Relaxed structures from a DFT study of Y on Ru's site at the I1 stacking fault on (0001) in Ru (P63/mmc)

They can include metastable forms and reference structures, such as a clean host or a free molecule. Learned potentials proposed many of the starting structures, and made any amorphous part.

A guest at one site (Ru131Y), relaxed in r2SCAN:
132
Lattice="8.1128 -4.6839 0 0 9.3679 0 -1.3521 0.7807 23.4827" pbc="T T T"
Ru 6.768 -3.908 2.097
Ru 2.71 -1.564 2.096
Ru 5.416 -1.566 2.095
Ru 1.358 0.777 2.115
Ru 4.062 0.777 2.096
Ru 6.768 0.777 2.101
Ru 0.007 3.118 2.097
Ru 2.711 3.118 2.094
Ru 5.414 3.119 2.098
Ru 1.358 5.462 2.098
Ru 4.063 5.461 2.101
Ru 0.007 7.803 2.094
Ru 4.064 -2.347 4.229
Ru 6.764 -2.344 4.236
Ru 2.713 -0.005 4.23
Ru 5.416 -0.004 4.229
Ru 1.358 2.341 4.233
Ru 4.063 2.34 4.238
Ru 6.764 2.336 4.229
Ru 0.005 4.684 4.228
Ru 2.711 4.684 4.229
Ru 5.411 4.679 4.228
Ru 1.358 7.021 4.238
Ru 0.004 9.364 4.233
Ru 6.756 -3.898 6.344
Ru 4.073 0.785 6.345
Ru -0.007 3.124 6.344
Ru 2.722 3.124 6.343
Ru 0.008 7.79 6.343
Ru 2.709 7.79 6.345
Ru 5.419 -1.567 6.368
Ru 1.358 0.777 6.366
Ru 6.766 0.777 6.367
Ru 5.408 3.116 6.368
Ru 1.357 5.468 6.368
Ru 4.062 5.461 6.367
Ru 2.751 -0.027 8.398
Ru 1.356 2.391 8.4
Ru -0.04 9.34 8.4
Ru 6.785 -2.356 8.493
Ru 4.06 -2.342 8.469
Ru 5.411 -0.003 8.469
Ru 4.039 2.329 8.493
Ru 6.764 2.341 8.467
Ru 0.006 4.681 8.467
Ru 2.707 4.681 8.467
Ru 5.414 4.68 8.467
Ru 1.355 7.047 8.493
Ru 5.409 -1.561 10.656
Y 1.352 0.781 10.656
Ru 4.179 0.782 10.66
Ru 6.759 0.777 10.656
Ru 5.409 3.123 10.656
Ru -0.06 3.23 10.653
Ru 2.768 3.234 10.656
Ru 1.352 5.465 10.656
Ru 4.058 5.468 10.656
Ru 6.638 5.463 10.653
Ru -0.064 7.696 10.656
Ru 2.764 7.7 10.66
Ru 5.406 -3.119 12.844
Ru 4.032 -0.767 12.82
Ru 6.757 -0.781 12.844
Ru 5.403 1.565 12.846
Ru 1.35 3.882 12.82
Ru 4.053 3.904 12.845
Ru 6.778 3.916 12.82
Ru -0.003 6.248 12.845
Ru 2.698 6.248 12.846
Ru -0.047 1.588 12.915
Ru 2.745 1.589 12.913
Ru 1.348 8.539 12.913
Ru 5.398 -1.555 14.945
Ru 1.346 0.784 14.947
Ru 6.755 0.784 14.946
Ru 5.409 3.129 14.945
Ru 1.347 5.461 14.945
Ru 4.051 5.468 14.946
Ru 2.711 -1.563 14.969
Ru 4.061 0.775 14.969
Ru -0.005 3.139 14.968
Ru 2.697 3.139 14.97
Ru 6.744 5.461 14.968
Ru -0.018 7.805 14.97
Ru 5.401 -3.119 17.084
Ru 4.053 -0.778 17.077
Ru 6.754 -0.776 17.084
Ru -0.008 1.566 17.083
Ru 2.701 1.566 17.08
Ru 5.407 1.566 17.085
Ru 1.347 3.908 17.074
Ru 4.053 3.909 17.084
Ru 6.754 3.906 17.074
Ru -0.007 6.245 17.084
Ru 2.699 6.245 17.085
Ru 1.347 8.588 17.08
Ru 6.755 -3.9 19.217
Ru 2.697 -1.557 19.216
Ru 5.401 -1.557 19.218
Ru 1.346 0.784 19.198
Ru 4.049 0.785 19.216
Ru 6.754 0.785 19.212
Ru -0.006 3.126 19.217
Ru 2.697 3.127 19.219
Ru 5.403 3.126 19.215
Ru 1.347 5.467 19.215
Ru 4.05 5.469 19.212
Ru -0.007 7.811 19.219
Ru 5.407 -3.122 21.336
Ru 1.35 -0.778 21.34
Ru 4.054 -0.78 21.335
Ru 6.759 -0.78 21.336
Ru -0.001 1.562 21.342
Ru 2.701 1.561 21.34
Ru 5.406 1.562 21.339
Ru 1.351 3.904 21.334
Ru 4.053 3.904 21.337
Ru 6.76 3.904 21.334
Ru -0.002 6.247 21.337
Ru 2.703 6.247 21.339
Ru 2.706 -1.562 23.459
Ru 5.411 -1.562 23.46
Ru -1.349 0.781 23.456
Ru 1.353 0.78 23.454
Ru 4.058 0.78 23.459
Ru 0.002 3.12 23.456
Ru 2.705 3.122 23.461
Ru 5.412 3.122 23.459
Ru -1.351 5.463 23.456
Ru 1.355 5.463 23.459
Ru 4.058 5.464 23.456
Ru 0.001 7.806 23.461

A guest at one site (Ru131Y), relaxed in r2SCAN:
132
Lattice="8.1128 -4.6839 0 0 9.3679 0 -1.3521 0.7807 23.4827" pbc="T T T"
Ru 6.769 -3.908 2.101
Ru 5.414 -1.564 2.089
Ru 1.358 0.774 2.098
Ru 4.063 0.777 2.101
Ru 6.766 0.777 2.089
Ru 0.005 3.12 2.098
Ru 2.713 3.12 2.098
Ru 5.417 3.119 2.089
Ru 1.36 5.459 2.101
Ru 4.064 5.462 2.088
Ru 0.006 7.801 2.088
Ru 2.711 7.801 2.089
Ru 6.755 -2.355 4.213
Ru 4.062 -2.346 4.228
Ru 2.724 -0.01 4.214
Ru 5.41 -0.001 4.236
Ru 1.359 2.338 4.247
Ru 4.075 2.329 4.214
Ru 6.766 2.339 4.228
Ru 0.008 4.695 4.213
Ru 2.708 4.696 4.213
Ru 5.419 4.683 4.235
Ru 1.358 7.018 4.235
Ru -0.008 9.359 4.213
Ru 1.357 0.735 6.3
Ru -0.029 3.139 6.297
Ru 2.746 3.142 6.3
Ru 6.783 -3.897 6.375
Ru 5.407 -1.56 6.354
Ru 4.046 0.786 6.375
Ru 6.758 0.782 6.354
Ru 5.422 3.124 6.355
Ru 1.358 5.442 6.375
Ru 4.07 5.466 6.353
Ru 0.006 7.794 6.353
Ru 2.709 7.794 6.355
Ru 4.061 -2.343 8.486
Ru 6.686 -2.347 8.481
Ru 2.749 -0.069 8.483
Ru 5.412 -0.002 8.475
Ru 4.138 2.338 8.483
Ru 6.764 2.339 8.486
Ru 5.413 4.681 8.476
Ru -0.033 4.751 8.481
Ru 2.747 4.754 8.481
Ru 1.357 7.024 8.476
Ru -0.039 9.296 8.481
Y 1.355 2.34 8.579
Ru 6.795 -3.887 10.641
Ru 4.027 0.798 10.644
Ru 1.355 5.427 10.641
Ru 5.417 -1.535 10.675
Ru 6.743 0.76 10.675
Ru 5.398 3.145 10.676
Ru 4.07 5.446 10.674
Ru 0.023 7.804 10.674
Ru 2.68 7.804 10.676
Ru 1.348 0.665 10.778
Ru -0.095 3.178 10.781
Ru 2.803 3.184 10.778
Ru 5.408 -3.12 12.842
Ru 4.05 -0.775 12.841
Ru -0.011 1.557 12.846
Ru 2.707 1.56 12.845
Ru 5.4 1.564 12.841
Ru 1.35 3.915 12.846
Ru 6.759 3.909 12.842
Ru -0.002 6.245 12.842
Ru 2.699 6.243 12.842
Ru 6.741 -0.769 12.851
Ru 4.068 3.915 12.854
Ru 1.348 8.571 12.854
Ru 6.757 -3.898 14.941
Ru 5.4 -1.56 14.944
Ru 4.048 0.785 14.942
Ru 6.755 0.787 14.944
Ru 5.407 3.126 14.947
Ru 1.346 5.465 14.941
Ru 4.053 5.472 14.946
Ru -0.008 7.806 14.946
Ru 2.701 7.807 14.947
Ru 1.347 0.787 14.957
Ru -0.006 3.126 14.958
Ru 2.697 3.124 14.957
Ru 5.403 -3.12 17.081
Ru 4.052 -0.776 17.077
Ru 6.754 -0.777 17.072
Ru -0.009 1.564 17.077
Ru 2.701 1.563 17.079
Ru 5.403 1.563 17.077
Ru 1.345 3.91 17.077
Ru 4.051 3.908 17.071
Ru 6.754 3.908 17.077
Ru -0.005 6.249 17.081
Ru 2.696 6.249 17.077
Ru 1.345 8.589 17.071
Ru 6.754 -3.9 19.207
Ru 2.697 -1.557 19.209
Ru 5.402 -1.558 19.207
Ru 1.346 0.784 19.207
Ru 4.049 0.785 19.207
Ru 6.755 0.784 19.207
Ru -0.007 3.127 19.213
Ru 2.698 3.126 19.207
Ru 5.401 3.127 19.209
Ru 1.346 5.469 19.207
Ru 4.05 5.468 19.207
Ru -0.006 7.81 19.207
Ru 5.408 -3.122 21.333
Ru 1.35 -0.778 21.328
Ru 4.054 -0.78 21.331
Ru 6.76 -0.78 21.325
Ru -0.002 1.563 21.326
Ru 2.702 1.563 21.331
Ru 5.406 1.563 21.331
Ru 1.349 3.905 21.326
Ru 4.053 3.904 21.328
Ru 6.758 3.905 21.33
Ru -0.001 6.246 21.333
Ru 2.701 6.246 21.33
Ru 5.413 -1.563 23.449
Ru -1.35 0.782 23.448
Ru 4.056 0.781 23.449
Ru -1.348 5.462 23.449
Ru 1.352 5.462 23.448
Ru 2.706 -1.563 23.452
Ru 1.354 0.782 23.451
Ru 0.002 3.122 23.469
Ru 2.705 3.12 23.451
Ru 5.411 3.122 23.452
Ru 4.06 5.464 23.451
Ru 0.002 7.804 23.451

A guest at one site (Ru131Y), relaxed in r2SCAN:
132
Lattice="8.1128 -4.6839 0 0 9.3679 0 -1.3521 0.7807 23.4827" pbc="T T T"
Ru 6.753 -3.898 2.076
Ru 5.418 -1.567 2.093
Ru 1.359 0.777 2.108
Ru 4.078 0.787 2.076
Ru 6.768 0.776 2.088
Ru -0.009 3.127 2.076
Ru 2.728 3.127 2.074
Ru 5.412 3.117 2.092
Ru 1.359 5.464 2.092
Ru 4.064 5.46 2.088
Ru 0.008 7.784 2.074
Ru 2.709 7.785 2.076
Ru 2.758 -0.031 4.149
Ru 1.36 2.394 4.149
Ru -0.042 9.335 4.149
Ru 6.779 -2.352 4.245
Ru 4.069 -2.346 4.227
Ru 5.418 -0.009 4.227
Ru 4.048 2.332 4.245
Ru 6.759 2.338 4.225
Ru 0.008 4.688 4.227
Ru 2.707 4.688 4.225
Ru 5.41 4.675 4.227
Ru 1.357 7.038 4.245
Ru 5.413 -1.564 6.38
Y 1.358 0.777 6.381
Ru 4.138 0.779 6.382
Ru 6.766 0.777 6.384
Ru 5.416 3.12 6.38
Ru -0.033 3.183 6.38
Ru 2.75 3.184 6.379
Ru 1.358 5.459 6.38
Ru 4.062 5.462 6.384
Ru 6.692 5.463 6.38
Ru -0.03 7.736 6.379
Ru 2.746 7.737 6.382
Ru 6.778 -2.352 8.487
Ru 4.071 -2.344 8.507
Ru 5.418 -0.011 8.507
Ru 4.047 2.333 8.486
Ru 6.755 2.338 8.507
Ru 0.008 4.691 8.507
Ru 2.705 4.691 8.507
Ru 5.407 4.674 8.507
Ru 1.356 7.039 8.486
Ru 2.752 -0.027 8.584
Ru 1.358 2.394 8.582
Ru -0.043 9.337 8.582
Ru 1.35 0.782 10.635
Ru 5.409 -1.561 10.67
Ru 4.072 0.783 10.693
Ru 6.76 0.782 10.677
Ru -0.009 3.134 10.692
Ru 2.714 3.138 10.693
Ru 5.408 3.122 10.668
Ru 1.353 5.466 10.668
Ru 4.055 5.464 10.677
Ru 6.746 5.466 10.692
Ru -0.009 7.79 10.693
Ru 2.71 7.792 10.693
Ru 5.404 -3.12 12.842
Ru 1.348 -0.777 12.845
Ru 4.053 -0.779 12.841
Ru 6.756 -0.778 12.842
Ru -0.003 1.563 12.846
Ru 2.699 1.563 12.845
Ru 5.405 1.565 12.843
Ru 1.349 3.906 12.841
Ru 4.055 3.906 12.843
Ru 6.757 3.905 12.841
Ru -0.003 6.245 12.843
Ru 2.699 6.246 12.843
Ru 6.756 -3.898 14.946
Ru 5.404 -1.559 14.942
Ru 1.345 0.785 14.939
Ru 4.05 0.785 14.945
Ru 6.754 0.784 14.944
Ru -0.007 3.124 14.946
Ru 2.699 3.125 14.947
Ru 5.404 3.126 14.941
Ru 1.347 5.467 14.941
Ru 4.05 5.468 14.944
Ru -0.005 7.81 14.947
Ru 2.697 7.81 14.945
Ru 5.402 -3.119 17.07
Ru 1.346 -0.776 17.071
Ru 4.051 -0.777 17.067
Ru 6.755 -0.777 17.07
Ru -0.004 1.564 17.076
Ru 2.697 1.564 17.071
Ru 5.404 1.564 17.07
Ru 1.346 3.906 17.067
Ru 4.05 3.907 17.069
Ru 6.755 3.907 17.067
Ru -0.007 6.249 17.069
Ru 2.7 6.248 17.07
Ru 6.756 -3.898 19.201
Ru 2.697 -1.558 19.201
Ru 5.401 -1.557 19.201
Ru 1.345 0.785 19.197
Ru 4.049 0.785 19.201
Ru 6.754 0.785 19.201
Ru -0.006 3.124 19.201
Ru 2.698 3.126 19.203
Ru 5.402 3.126 19.199
Ru 1.346 5.468 19.199
Ru 4.049 5.468 19.201
Ru -0.006 7.81 19.203
Ru 5.407 -3.122 21.32
Ru 1.349 -0.778 21.322
Ru 4.055 -0.78 21.322
Ru 6.759 -0.78 21.32
Ru -0.001 1.562 21.337
Ru 2.701 1.563 21.322
Ru 5.407 1.562 21.325
Ru 1.35 3.903 21.32
Ru 4.054 3.905 21.322
Ru 6.76 3.905 21.32
Ru -0.003 6.247 21.322
Ru 2.703 6.246 21.325
Ru 2.708 -1.564 23.444
Ru 5.411 -1.563 23.449
Ru 1.355 0.779 23.45
Ru 4.06 0.778 23.444
Ru 6.762 0.782 23.443
Ru 5.409 3.12 23.442
Ru 1.354 5.466 23.442
Ru 4.056 5.463 23.443
Ru 0.002 3.123 23.451
Ru 2.707 3.12 23.45
Ru 6.761 5.463 23.451
Ru 0.003 7.806 23.45

A guest at one site (Ru131Y), relaxed in r2SCAN:
132
Lattice="8.1128 -4.6839 0 0 9.3679 0 -1.3521 0.7807 23.4827" pbc="T T T"
Ru 5.416 -1.565 2.107
Y 1.359 0.777 2.117
Ru 4.143 0.779 2.108
Ru 6.768 0.776 2.107
Ru 5.417 3.119 2.106
Ru -0.034 3.186 2.107
Ru 2.755 3.187 2.108
Ru 1.359 5.459 2.106
Ru 4.064 5.461 2.107
Ru 6.689 5.462 2.107
Ru -0.031 7.731 2.108
Ru 2.749 7.732 2.108
Ru 6.781 -2.353 4.247
Ru 4.047 2.331 4.247
Ru 1.357 7.04 4.247
Ru 4.069 -2.346 4.271
Ru 2.758 -0.031 4.347
Ru 5.418 -0.009 4.271
Ru 6.76 2.338 4.27
Ru 1.361 2.394 4.345
Ru 0.01 4.686 4.27
Ru 2.708 4.686 4.27
Ru 5.412 4.674 4.27
Ru -0.041 9.335 4.345
Ru 6.754 -3.895 6.412
Ru 5.419 -1.567 6.394
Ru 1.358 0.777 6.389
Ru 4.076 0.789 6.414
Ru 6.767 0.777 6.4
Ru -0.011 3.124 6.412
Ru 2.726 3.124 6.416
Ru 5.411 3.117 6.392
Ru 1.358 5.466 6.392
Ru 4.063 5.461 6.4
Ru 0.01 7.787 6.416
Ru 2.707 7.785 6.414
Ru 4.063 -2.345 8.505
Ru 6.765 -2.344 8.501
Ru 2.71 -0.003 8.501
Ru 5.414 -0.004 8.505
Ru 1.355 2.343 8.502
Ru 4.061 2.341 8.499
Ru 6.763 2.338 8.505
Ru 0.005 4.684 8.505
Ru 2.709 4.684 8.505
Ru 5.411 4.68 8.505
Ru 1.356 7.022 8.499
Ru 0.001 9.365 8.502
Ru 1.356 0.778 10.646
Ru 2.704 -1.558 10.671
Ru 5.41 -1.562 10.673
Ru 4.053 0.779 10.671
Ru 6.763 0.78 10.663
Ru 0.002 3.126 10.672
Ru 2.703 3.123 10.675
Ru 5.409 3.126 10.668
Ru 1.35 5.463 10.668
Ru 4.058 5.463 10.663
Ru 6.758 5.461 10.672
Ru -0.001 7.808 10.675
Ru 5.405 -3.121 12.83
Ru 1.347 -0.777 12.83
Ru 4.053 -0.779 12.828
Ru 6.757 -0.778 12.83
Ru -0.002 1.563 12.834
Ru 2.699 1.564 12.83
Ru 5.404 1.563 12.83
Ru 1.349 3.906 12.829
Ru 4.051 3.905 12.829
Ru 6.757 3.904 12.829
Ru -0.005 6.249 12.829
Ru 2.701 6.249 12.83
Ru 6.757 -3.898 14.928
Ru 2.697 -1.558 14.93
Ru 5.403 -1.558 14.93
Ru 1.344 0.785 14.926
Ru 4.05 0.785 14.93
Ru 6.754 0.784 14.928
Ru -0.006 3.123 14.928
Ru 2.698 3.125 14.932
Ru 5.403 3.126 14.928
Ru 1.347 5.468 14.928
Ru 4.05 5.468 14.928
Ru -0.005 7.811 14.932
Ru 5.404 -3.119 17.053
Ru 1.344 -0.776 17.053
Ru 4.051 -0.777 17.052
Ru 6.755 -0.778 17.053
Ru -0.005 1.564 17.073
Ru 2.696 1.566 17.053
Ru 5.403 1.564 17.057
Ru 1.345 3.906 17.051
Ru 4.049 3.907 17.053
Ru 6.755 3.908 17.051
Ru -0.007 6.25 17.053
Ru 2.699 6.249 17.057
Ru 2.699 -1.559 19.185
Ru 5.401 -1.557 19.193
Ru 1.347 0.783 19.19
Ru 4.051 0.784 19.185
Ru 6.753 0.787 19.185
Ru -0.007 3.129 19.192
Ru 2.698 3.126 19.194
Ru 5.4 3.125 19.184
Ru 1.346 5.471 19.184
Ru 4.047 5.468 19.185
Ru 6.752 5.468 19.192
Ru -0.006 7.81 19.194
Ru 5.393 -3.112 21.3
Ru 4.057 -0.781 21.32
Ru 6.743 -0.773 21.3
Ru -0.003 1.563 21.326
Ru 2.715 1.574 21.299
Ru 5.406 1.562 21.315
Ru 1.366 3.911 21.298
Ru 4.051 3.903 21.32
Ru 6.761 3.887 21.298
Ru 2.702 6.247 21.315
Ru -0.002 6.25 21.32
Ru 1.347 8.572 21.299
Ru 2.713 -1.563 23.438
Ru 1.398 0.754 23.365
Ru 4.062 0.774 23.438
Ru 5.403 3.121 23.438
Ru 0.003 3.174 23.367
Ru 6.718 5.436 23.367
Ru -1.348 5.47 23.438
Ru 1.351 5.47 23.438
Ru 4.053 5.458 23.438
Ru 5.425 -1.571 23.46
Ru 2.691 3.113 23.461
Ru 0.002 7.823 23.461

A guest at one site (Ru131Y), relaxed in r2SCAN:
132
Lattice="8.1128 -4.6839 0 0 9.3679 0 -1.3521 0.7807 23.4827" pbc="T T T"
Ru 2.698 -1.558 2.108
Ru 5.408 -1.566 2.129
Ru 4.067 0.783 2.13
Ru 6.771 0.77 2.131
Ru 0.007 3.103 2.107
Ru 2.719 3.119 2.131
Ru 5.429 3.126 2.107
Ru 1.355 5.454 2.13
Ru 4.06 5.467 2.129
Ru 6.719 -3.879 2.209
Ru 1.407 0.806 2.206
Ru 0.005 7.746 2.206
Ru 0.006 -0.004 4.25
Ru 4.059 -2.343 4.262
Ru 6.769 -2.328 4.282
Ru 2.725 -0.014 4.282
Ru 5.414 -0.003 4.266
Ru 4.066 2.34 4.262
Ru 6.75 2.332 4.282
Ru 1.356 2.357 4.282
Ru 0.006 4.677 4.262
Ru 2.71 4.681 4.266
Ru 5.4 4.669 4.282
Ru 1.374 7.015 4.282
Ru 6.765 -3.906 6.394
Ru 2.711 -1.565 6.393
Ru 5.412 -1.563 6.398
Ru 1.359 0.778 6.392
Ru 4.065 0.778 6.399
Ru 6.765 0.775 6.399
Ru 0.006 3.119 6.392
Ru 2.712 3.122 6.399
Ru 5.414 3.119 6.392
Ru 1.359 5.458 6.399
Ru 4.06 5.462 6.398
Ru 0.006 7.802 6.392
Ru 4.06 -2.344 8.499
Ru 6.766 -2.345 8.499
Ru 0.003 -0.002 8.483
Ru 2.708 -0.002 8.498
Ru 5.413 -0.003 8.497
Ru 1.355 2.34 8.499
Ru 4.062 2.34 8.498
Ru 6.764 2.341 8.499
Ru 0.004 4.68 8.498
Ru 2.709 4.682 8.497
Ru 5.414 4.681 8.499
Ru 1.355 7.024 8.498
Ru 6.76 -3.903 10.67
Ru 2.706 -1.563 10.658
Ru 5.407 -1.564 10.66
Ru 1.353 0.785 10.662
Ru 4.055 0.781 10.66
Ru 6.761 0.786 10.659
Ru 0.003 3.122 10.659
Ru 2.7 3.12 10.659
Ru 5.411 3.12 10.659
Ru 1.351 5.466 10.66
Ru 4.057 5.467 10.66
Ru -0.003 7.804 10.662
Ru 5.408 -3.122 12.821
Ru 1.348 -0.778 12.823
Ru 4.053 -0.778 12.823
Ru 6.757 -0.778 12.824
Ru -0.004 1.563 12.82
Ru 2.7 1.562 12.822
Ru 5.404 1.563 12.823
Ru 1.348 3.906 12.823
Ru 4.052 3.905 12.824
Ru 6.757 3.906 12.82
Ru -0.003 6.249 12.822
Ru 2.7 6.247 12.823
Ru 6.756 -3.9 14.937
Ru 2.697 -1.557 14.921
Ru 5.404 -1.559 14.919
Ru 1.345 0.783 14.921
Ru 4.051 0.784 14.924
Ru 6.755 0.783 14.921
Ru -0.007 3.125 14.92
Ru 2.7 3.126 14.921
Ru 5.403 3.128 14.92
Ru 1.347 5.467 14.924
Ru 4.052 5.467 14.919
Ru -0.006 7.812 14.921
Ru 4.05 -0.776 17.047
Ru 2.7 1.565 17.046
Ru 5.402 1.562 17.046
Ru 1.348 3.908 17.046
Ru -0.005 6.247 17.046
Ru 2.697 6.249 17.047
Ru 5.401 -3.118 17.053
Ru 1.347 -0.777 17.054
Ru 6.755 -0.779 17.055
Ru -0.003 1.566 17.054
Ru 4.052 3.907 17.055
Ru 6.756 3.904 17.054
Ru 6.753 -3.899 19.201
Ru 2.694 -1.555 19.191
Ru 5.404 -1.539 19.171
Ru 1.36 0.773 19.171
Ru 4.049 0.785 19.184
Ru 6.754 0.78 19.191
Ru -0.008 3.145 19.17
Ru 2.701 3.129 19.191
Ru 5.385 3.118 19.17
Ru 1.344 5.469 19.184
Ru 4.035 5.457 19.171
Ru 0.01 7.803 19.171
Ru 5.363 -3.096 21.238
Ru 0.042 1.591 21.237
Ru 6.756 3.852 21.237
Ru 1.336 -0.771 21.333
Ru 4.047 -0.778 21.311
Ru 6.76 -0.796 21.333
Ru 2.706 1.568 21.312
Ru 5.408 1.556 21.31
Ru 1.357 3.907 21.31
Ru 4.069 3.912 21.333
Ru -0.005 6.24 21.312
Ru 2.697 6.252 21.311
Ru 2.706 -1.563 23.461
Ru 5.373 -1.494 23.459
Y -1.35 0.779 23.471
Ru 1.431 0.779 23.462
Ru 4.058 0.779 23.462
Ru 2.704 3.121 23.461
Ru 5.368 3.055 23.462
Ru 0.039 3.191 23.462
Ru -1.351 5.466 23.461
Ru 1.354 5.464 23.462
Ru 3.98 5.462 23.459
Ru 0.041 7.739 23.462
